Relaxed surfaces of Y3HfGa12 (P4/mmm)

Miller indices refer to the conventional cell with roughly a = 4.2 Å, c = 17.0 Å. A slab's termination, or an adsorbate's site, needn't be the most stable one. Unless it was free, the lattice is the bulk crystal's, which may come from another functional.

A (114) slab (60 Ga, 5 Hf and 15 Y atoms), relaxed in r2SCAN:
80
Lattice="5.9396 0 0 0 20.5781 0 0 0 25.1412" pbc="T T F"
Ga 1.59 12.663 7.539
Ga 4.35 12.663 7.539
Ga 1.383 17.996 7.479
Ga 4.556 17.996 7.479
Ga 2.97 0.449 7.615
Ga 1.403 7.441 7.639
Ga 4.537 7.441 7.639
Ga 2.97 10.277 7.594
Ga 0 15.647 7.586
Ga 1.515 2.755 7.688
Ga 4.425 2.755 7.688
Ga 0 5.065 7.749
Y 2.97 15.395 7.664
Y 0 0.156 7.761
Y 0 10.106 7.763
Hf 2.97 5.125 8.136
Ga 2.97 13.646 10.049
Y 0 13.712 10.027
Ga 1.478 16.357 10.013
Ga 4.462 16.357 10.013
Ga 0 18.84 9.977
Y 2.97 19.001 9.992
Ga 1.518 11.098 10.103
Ga 4.421 11.098 10.103
Ga 1.489 1.009 10.158
Ga 4.451 1.009 10.158
Ga 0 8.518 10.225
Y 2.97 8.461 10.188
Ga 2.97 3.402 10.269
Ga 1.429 5.918 10.262
Ga 4.51 5.918 10.262
Hf 0 3.436 10.358
Ga 2.97 17.215 12.447
Ga 1.487 14.604 12.494
Ga 4.452 14.604 12.494
Y 0 17.215 12.472
Ga 1.472 19.822 12.456
Ga 4.468 19.822 12.456
Ga 0 1.717 12.571
Hf 2.97 1.717 12.571
Ga 1.487 9.409 12.647
Ga 4.452 9.409 12.647
Ga 0 12.006 12.571
Y 2.97 12.006 12.571
Ga 1.472 4.191 12.685
Ga 4.468 4.191 12.685
Y 0 6.797 12.67
Ga 2.97 6.797 12.694
Hf 0 -0.001 14.783
Ga 2.97 0.032 14.872
Ga 0 15.495 14.917
Ga 1.429 18.094 14.879
Ga 4.51 18.094 14.879
Ga 1.489 2.426 14.983
Ga 4.451 2.426 14.983
Ga 1.518 12.915 15.038
Ga 4.421 12.915 15.038
Y 2.97 15.552 14.954
Y 2.97 5.012 15.149
Ga 1.478 7.655 15.128
Ga 4.462 7.655 15.128
Y 0 10.3 15.114
Ga 2.97 10.366 15.092
Ga 0 5.173 15.164
Hf 2.97 18.887 17.005
Y 0 3.279 17.38
Y 0 13.907 17.378
Ga 0 18.948 17.392
Ga 1.515 0.679 17.453
Ga 4.425 0.679 17.453
Ga 2.97 2.986 17.526
Y 2.97 8.618 17.478
Ga 2.97 13.735 17.547
Ga 1.403 16.571 17.502
Ga 4.537 16.571 17.502
Ga 0 8.365 17.555
Ga 1.59 11.349 17.602
Ga 4.35 11.349 17.602
Ga 1.383 6.016 17.663
Ga 4.556 6.016 17.663

A (113) slab (48 Ga, 4 Hf and 12 Y atoms), relaxed in r2SCAN with the first 24 atoms held:
64
Lattice="5.9396 0 0 2.9698 19.019 0 0 0 25.5146" pbc="T T F"
Ga 2.97 14.845 10.92
Y 5.94 14.845 10.92
Ga 4.455 12.254 11.227
Ga 7.424 12.254 11.227
Y 2.97 9.647 11.525
Ga 5.94 9.724 11.566
Ga 1.485 7.084 11.847
Ga 4.455 7.084 11.847
Ga 2.97 4.64 12.232
Hf 5.94 4.64 12.232
Ga 1.485 2.197 12.617
Ga 4.455 2.197 12.617
Ga 2.97 18.575 12.898
Y 5.94 18.653 12.939
Ga 4.455 16.045 13.237
Ga 7.424 16.045 13.237
Y 2.97 13.454 13.544
Ga 5.94 13.454 13.544
Ga 4.455 10.863 13.85
Ga 7.424 10.863 13.85
Y 5.94 8.256 14.149
Ga 2.97 8.333 14.19
Ga 1.485 5.692 14.47
Ga 4.455 5.692 14.47
Ga 5.942 1.672 7.299
Y 2.972 2.375 7.693
Ga 4.62 18.741 7.986
Ga 7.265 18.742 7.989
Ga 5.943 16.378 8.073
Y 2.972 16.239 8.292
Ga 4.372 13.566 8.516
Ga 7.507 13.567 8.518
Ga 2.969 11.21 8.819
Y 5.939 11.004 8.933
Ga 1.452 8.326 9.079
Ga 4.487 8.326 9.083
Ga 5.94 6.018 9.442
Hf 2.969 6.011 9.795
Ga 1.443 3.636 9.88
Ga 4.493 3.635 9.887
Ga 2.971 1.016 10.275
Y 5.941 1.039 10.357
Ga 4.525 17.473 10.521
Ga 7.358 17.471 10.523
Hf 2.969 3.295 14.734
Ga 5.94 3.361 14.807
Ga 1.513 0.862 15.153
Ga 4.425 0.863 15.153
Y 2.968 17.285 15.579
Ga 4.54 14.713 15.887
Ga 7.332 14.714 15.882
Y 5.94 12.057 16.149
Ga 2.971 11.851 16.276
Ga 5.939 17.037 16.342
Ga 1.556 9.522 16.559
Ga 4.386 9.524 16.558
Y 2.97 6.881 16.725
Ga 5.94 6.795 16.945
Hf 5.938 2.02 17.179
Ga 1.422 4.428 17.255
Ga 4.515 4.428 17.256
Ga 2.969 2.146 17.543
Ga 4.556 18.84 17.686
Ga 7.319 18.84 17.684

A (112) slab (48 Ga, 4 Hf and 12 Y atoms), relaxed in r2SCAN:
64
Lattice="5.9396 0 0 0 17.822 0 0 0 26.5723" pbc="T T F"
Ga 2.97 11.171 7.629
Y 0 11.595 7.77
Ga 1.565 0.28 8.477
Ga 4.375 0.28 8.477
Ga 1.382 9.108 8.472
Ga 4.558 9.108 8.472
Ga 2.97 15.835 8.785
Y 0 15.641 9.001
Ga 0 6.842 9.122
Hf 2.97 7.009 9.475
Ga 1.57 13.206 9.648
Ga 4.37 13.206 9.648
Ga 2.97 2.213 9.677
Ga 1.539 4.602 9.663
Ga 4.401 4.602 9.663
Y 0 2.107 10.313
Ga 0 10.84 10.645
Y 2.97 10.75 10.716
Ga 1.447 17.277 11.068
Ga 4.493 17.277 11.068
Ga 1.401 8.351 11.334
Ga 4.539 8.351 11.334
Ga 0 14.737 11.807
Y 2.97 14.783 11.829
Ga 2.97 5.939 11.958
Hf 0 5.995 12.041
Ga 1.463 3.605 12.439
Ga 4.476 3.605 12.439
Ga 1.475 12.325 12.705
Ga 4.464 12.325 12.705
Y 2.97 1.111 13.031
Ga 0 1.031 13.057
Y 0 9.783 13.542
Ga 2.97 9.863 13.515
Ga 1.495 16.391 13.868
Ga 4.445 16.391 13.868
Ga 1.507 7.289 14.133
Ga 4.433 7.289 14.133
Hf 2.97 4.899 14.532
Ga 0 4.955 14.615
Y 0 13.933 14.743
Ga 2.97 13.979 14.766
Ga 1.569 2.543 15.238
Ga 4.37 2.543 15.238
Ga 1.523 11.439 15.504
Ga 4.417 11.439 15.504
Y 0 0.144 15.856
Ga 2.97 0.054 15.927
Y 2.97 8.787 16.259
Ga 1.431 6.291 16.909
Ga 4.508 6.291 16.909
Ga 0 8.68 16.895
Ga 1.4 15.51 16.924
Ga 4.54 15.51 16.924
Hf 0 3.885 17.098
Ga 2.97 4.052 17.45
Y 2.97 13.074 17.572
Ga 0 12.881 17.787
Ga 1.588 1.786 18.101
Ga 4.352 1.786 18.101
Ga 1.405 10.614 18.095
Ga 4.535 10.614 18.095
Y 2.97 17.121 18.803
Ga 0 17.545 18.943

A (001) slab (12 Ga, 1 Hf and 3 Y atoms), relaxed in r2SCAN with the first 8 atoms held:
16
Lattice="4.1999 0 0 0 4.1999 0 0 0 29.9575" pbc="T T F"
Ga 2.1 0 11.928
Ga 0 2.1 11.928
Hf 0 0 13.906
Ga 2.1 2.1 13.906
Ga 2.1 0 15.884
Ga 0 2.1 15.884
Y 0 0 17.998
Ga 2.1 2.1 18.086
Ga 2.1 0 7.586
Ga 0 2.1 7.586
Ga 2.1 2.1 9.714
Y 0 0 9.842
Ga 2.1 0 20.183
Ga 0 2.1 20.183
Ga 2.1 2.1 22.088
Y 0 0 22.294
